Relaxed crystal structures

CaPt3O6 (Cmmm), relaxed in HSE06:
{"group": "Cmmm", "cell": {"a": 7.203, "b": 10.168, "c": 3.195}, "sites": [["Ca", "2a", 0, 0, 0], ["Pt", "2b", 0.5, 0, 0], ["Pt", "4f", 0.25, 0.25, 0.5], ["O", "4j", 0, 0.1641, 0.5], ["O", "8p", 0.205, 0.3685, 0]]}
